Relaxed crystal structures

NaTlZn2F6 (P4/mmm), relaxed in r2SCAN+rVV10:
{"group": "P4/mmm", "cell": {"a": 4.029, "c": 8.049}, "sites": [["Na", "1a", 0, 0, 0], ["Tl", "1b", 0, 0, 0.5], ["Zn", "2h", 0.5, 0.5, 0.2448], ["F", "1c", 0.5, 0.5, 0], ["F", "1d", 0.5, 0.5, 0.5], ["F", "4i", 0, 0.5, 0.2338]]}

NaTl2BiF6 (C2/m), relaxed in r2SCAN+rVV10:
{"group": "C2/m", "cell": {"a": 10.805, "b": 6.217, "c": 6.363, "beta": 125.38}, "sites": [["Na", "2a", 0, 0, 0], ["Tl", "4i", 0.2526, 0, 0.7643], ["Bi", "2d", 0, 0.5, 0.5], ["F", "4i", 0.2491, 0, 0.3223], ["F", "8j", 0.0451, 0.2497, 0.7949]]}

NaTl2BiF6 (R-3), relaxed in r2SCAN+rVV10:
{"group": "R-3", "cell": {"a": 6.335, "c": 15.026}, "sites": [["Bi", "3a", 0, 0, 0], ["Na", "3b", 0, 0, 0.5], ["Tl", "6c", 0, 0, 0.2555], ["F", "18f", 0.1072, 0.3386, 0.0813]]}

NaTlAg2F6 (P21/c), relaxed in r2SCAN+rVV10:
{"group": "P2_1/n", "cell": {"a": 5.765, "b": 6.01, "c": 8.267, "beta": 91.4}, "sites": [["Tl", "2a", 0, 0, 0], ["Na", "2d", 0, 0, 0.5], ["Ag", "4e", 0.524, 0.9344, 0.2467], ["F", "4e", 0.1256, 0.0543, 0.2474], ["F", "4e", 0.6949, 0.1909, 0.0581], ["F", "4e", 0.1865, 0.2963, 0.928]]}

NaTl2BiF6 (C2/c), relaxed in r2SCAN+rVV10:
{"group": "C2/c", "cell": {"a": 10.683, "b": 6.013, "c": 11.101, "beta": 106.84}, "sites": [["Na", "4c", 0.25, 0.25, 0], ["Tl", "8f", 0.1229, 0.2595, 0.6151], ["Bi", "4e", 0, 0.2499, 0.25], ["F", "8f", 0.0917, 0.1823, 0.0955], ["F", "8f", 0.1256, 0.0254, 0.8368], ["F", "8f", 0.1693, 0.4318, 0.4041]]}

NaTl2LaF6 (C2/c), relaxed in r2SCAN+rVV10:
{"group": "C2/c", "cell": {"a": 10.744, "b": 6.158, "c": 11.169, "beta": 107.02}, "sites": [["Na", "4c", 0.25, 0.25, 0], ["Tl", "8f", 0.1237, 0.2504, 0.618], ["La", "4e", 0, 0.2425, 0.25], ["F", "8f", 0.0863, 0.1795, 0.085], ["F", "8f", 0.1433, 0.0382, 0.8343], ["F", "8f", 0.1606, 0.4489, 0.3887]]}

NaTlHg2F6 (Pmc21), relaxed in r2SCAN+rVV10:
{"group": "Pmc2_1", "cell": {"a": 8.619, "b": 5.953, "c": 6.046}, "sites": [["Hg", "4c", 0.2355, 0.2451, 0], ["Na", "2a", 0, 0.7407, 0.0515], ["Tl", "2b", 0.5, 0.7548, 0.926], ["F", "2a", 0, 0.9065, 0.4006], ["F", "2b", 0.5, 0.684, 0.4421], ["F", "4c", 0.164, 0.4425, 0.2988], ["F", "4c", 0.2748, 0.1014, 0.6468]]}

NaAgHg2F6 (R3), relaxed in r2SCAN+rVV10:
{"group": "R3", "cell": {"a": 6.076, "c": 13.263}, "sites": [["Hg", "3a", 0, 0, 0], ["Hg", "3a", 0, 0, 0.5188], ["Na", "3a", 0, 0, 0.2736], ["Ag", "3a", 0, 0, 0.7429], ["F", "9b", 0.0633, 0.3771, 0.0555], ["F", "9b", 0.6239, 0.9669, 0.5505]]}

NaAgHg2F6 (R3), relaxed in r2SCAN:
{"group": "R3", "cell": {"a": 6.081, "c": 13.859}, "sites": [["Hg", "3a", 0, 0, 0], ["Hg", "3a", 0, 0, 0.5154], ["Na", "3a", 0, 0, 0.2805], ["Ag", "3a", 0, 0, 0.7539], ["F", "9b", 0.063, 0.3736, 0.0597], ["F", "9b", 0.6302, 0.9675, 0.5577]]}

NaTlHg2F6 (R3), relaxed in r2SCAN+rVV10:
{"group": "R3", "cell": {"a": 6.171, "c": 12.935}, "sites": [["Hg", "3a", 0, 0, 0], ["Hg", "3a", 0, 0, 0.5252], ["Na", "3a", 0, 0, 0.2635], ["Tl", "3a", 0, 0, 0.733], ["F", "9b", 0.0975, 0.3836, 0.0566], ["F", "9b", 0.5709, 0.9485, 0.5304]]}

NaAgPb2F6 (R3), relaxed in r2SCAN+rVV10:
{"group": "R3", "cell": {"a": 6.275, "c": 13.507}, "sites": [["Pb", "3a", 0, 0, 0], ["Pb", "3a", 0, 0, 0.5128], ["Na", "3a", 0, 0, 0.2684], ["Ag", "3a", 0, 0, 0.7428], ["F", "9b", 0.0694, 0.4153, 0.0538], ["F", "9b", 0.5869, 0.9615, 0.5467]]}

NaAgPb2F6 (R3), relaxed in r2SCAN:
{"group": "R3", "cell": {"a": 6.301, "c": 13.925}, "sites": [["Pb", "3a", 0, 0, 0], ["Pb", "3a", 0, 0, 0.5116], ["Na", "3a", 0, 0, 0.2734], ["Ag", "3a", 0, 0, 0.7499], ["F", "9b", 0.0674, 0.4146, 0.0566], ["F", "9b", 0.5887, 0.961, 0.5519]]}
